Relaxed point defects in TiRu (Pm-3m)

Each is one defect in a periodic cell, named by the atoms that it adds and removes. Nearby atoms may have rearranged, and its site needn't be the most stable one. Unless it was free, the lattice is the bulk crystal's, which may come from another functional.

U in place of one Ti atom (Ru32Ti31U, net moment 1.8 μB), relaxed in r2SCAN:
64
Lattice="6.1326 -6.1326 -6.1326 6.1326 6.1326 -6.1326 6.1326 6.1326 6.1326" pbc="T T T"
Ti 9.191 0.002 -9.187
Ru 7.671 -1.523 -7.666
Ru 7.671 1.527 -7.666
Ru 10.734 1.537 -7.656
Ti 6.137 -3 -6.131
Ti 6.137 0.002 -6.131
Ti 9.202 0.002 -6.131
Ti 6.137 3.005 -6.131
Ti 9.213 3.058 -6.131
Ti 12.269 3.069 -6.131
Ru 4.574 -4.568 -4.567
Ru 4.602 -1.523 -4.597
Ru 7.671 -1.523 -4.596
Ru 4.602 1.527 -4.596
Ru 7.671 1.527 -4.596
Ru 10.734 1.537 -4.606
Ru 4.574 4.572 -4.567
Ru 7.699 4.572 -4.567
Ru 10.744 4.6 -4.596
Ru 13.794 4.6 -4.597
Ti 3.07 -3.064 -3.065
Ti 6.136 -3.053 -3.055
Ti 3.082 0.002 -3.075
Ti 6.137 0.002 -3.065
Ti 9.191 0.002 -3.075
Ti 3.07 3.068 -3.065
Ti 6.136 3.057 -3.055
Ti 9.203 3.068 -3.065
Ti 12.269 3.08 -3.075
Ti 9.214 6.135 -3.055
Ti 12.269 6.135 -3.065
Ti 6.136 6.135 -2.978
Ru 1.566 -1.56 -1.562
Ru 1.566 1.565 -1.563
Ru 10.707 1.565 -1.563
Ru 4.612 -1.533 -1.533
Ru 7.661 -1.533 -1.533
Ru 4.612 1.537 -1.533
Ru 7.661 1.537 -1.533
Ru 4.602 4.6 -1.524
Ru 7.672 4.6 -1.524
Ru 10.734 4.61 -1.533
Ru 7.672 7.67 -1.524
Ru 10.734 7.66 -1.533
U 0.004 0.002 0.001
Ti 3.134 0.002 0.001
Ti 6.136 0.002 0.002
Ti 9.139 0.002 0.001
Ti 3.081 3.079 0.001
Ti 6.137 3.068 0.001
Ti 9.193 3.079 0.001
Ti 6.137 6.135 0.001
Ti 9.204 6.135 0.001
Ti 9.193 9.191 0.001
Ru 4.612 1.537 1.536
Ru 7.661 1.537 1.536
Ru 4.602 4.6 1.526
Ru 7.671 4.6 1.527
Ru 7.671 7.67 1.527
Ru 1.566 1.565 1.565
Ti 6.136 6.135 2.981
Ti 3.07 3.069 3.068
Ti 6.136 3.057 3.058
Ru 4.574 4.572 4.57

U in place of one Ru atom (Ru31Ti32U, net moment 2.8 μB), relaxed in r2SCAN:
64
Lattice="6.1326 -6.1326 -6.1326 6.1326 6.1326 -6.1326 6.1326 6.1326 6.1326" pbc="T T T"
Ti 9.201 0.002 -9.198
Ru 7.67 1.535 -7.664
Ru 10.718 1.535 -7.647
Ti 6.137 0.003 -6.131
Ti 9.203 0.004 -6.131
Ti 6.137 3.067 -6.131
Ti 9.203 3.067 -6.131
Ti 12.269 3.068 -6.13
Ru 7.67 -1.463 -4.598
Ru 4.603 1.535 -4.598
Ru 7.67 1.535 -4.598
Ru 10.736 1.535 -4.598
Ru 7.67 4.532 -4.598
Ru 10.754 4.584 -4.598
Ru 13.802 4.602 -4.598
Ti 3.069 -3.064 -3.065
Ti 6.132 -3.06 -3.061
Ti 3.07 0.002 -3.066
Ti 6.137 0.004 -3.065
Ti 9.203 0.004 -3.065
Ti 3.07 3.068 -3.067
Ti 6.137 3.067 -3.065
Ti 9.203 3.067 -3.065
Ti 12.269 3.068 -3.066
Ti 6.133 6.131 -3.062
Ti 9.207 6.131 -3.061
Ti 12.271 6.135 -3.065
Ru 4.603 -1.531 -1.532
Ru 7.67 -1.513 -1.514
Ru 4.621 1.535 -1.549
Ru 7.67 1.535 -1.532
Ru 10.718 1.535 -1.55
Ru 4.603 4.602 -1.532
Ru 7.67 4.584 -1.514
Ru 10.736 4.602 -1.532
Ru 13.802 4.619 -1.549
Ru 7.67 7.668 -1.464
Ru 10.754 7.668 -1.514
Ti 3.074 -0.002 -0.002
Ti 6.138 0.003 0.002
Ti 9.202 0.003 0.002
Ti 3.074 3.073 -0.003
Ti 6.138 3.068 0.002
Ti 9.201 3.068 0.002
Ti 12.265 3.072 -0.002
Ti 6.137 6.135 0.003
Ti 9.203 6.135 0.003
Ti 9.203 9.201 0.003
U 1.535 1.533 1.533
Ru 4.671 1.536 1.535
Ru 7.669 1.535 1.535
Ru 10.666 1.536 1.535
Ru 4.621 4.619 1.535
Ru 7.67 4.602 1.534
Ru 10.718 4.619 1.535
Ru 7.67 7.668 1.534
Ru 10.718 10.716 1.535
Ti 3.075 3.073 3.072
Ti 6.138 3.068 3.067
Ti 6.137 6.135 3.066
Ru 7.67 7.668 4.531
Ru 4.603 4.602 4.601
Ru 7.67 4.584 4.583
Ti 6.133 6.131 6.131
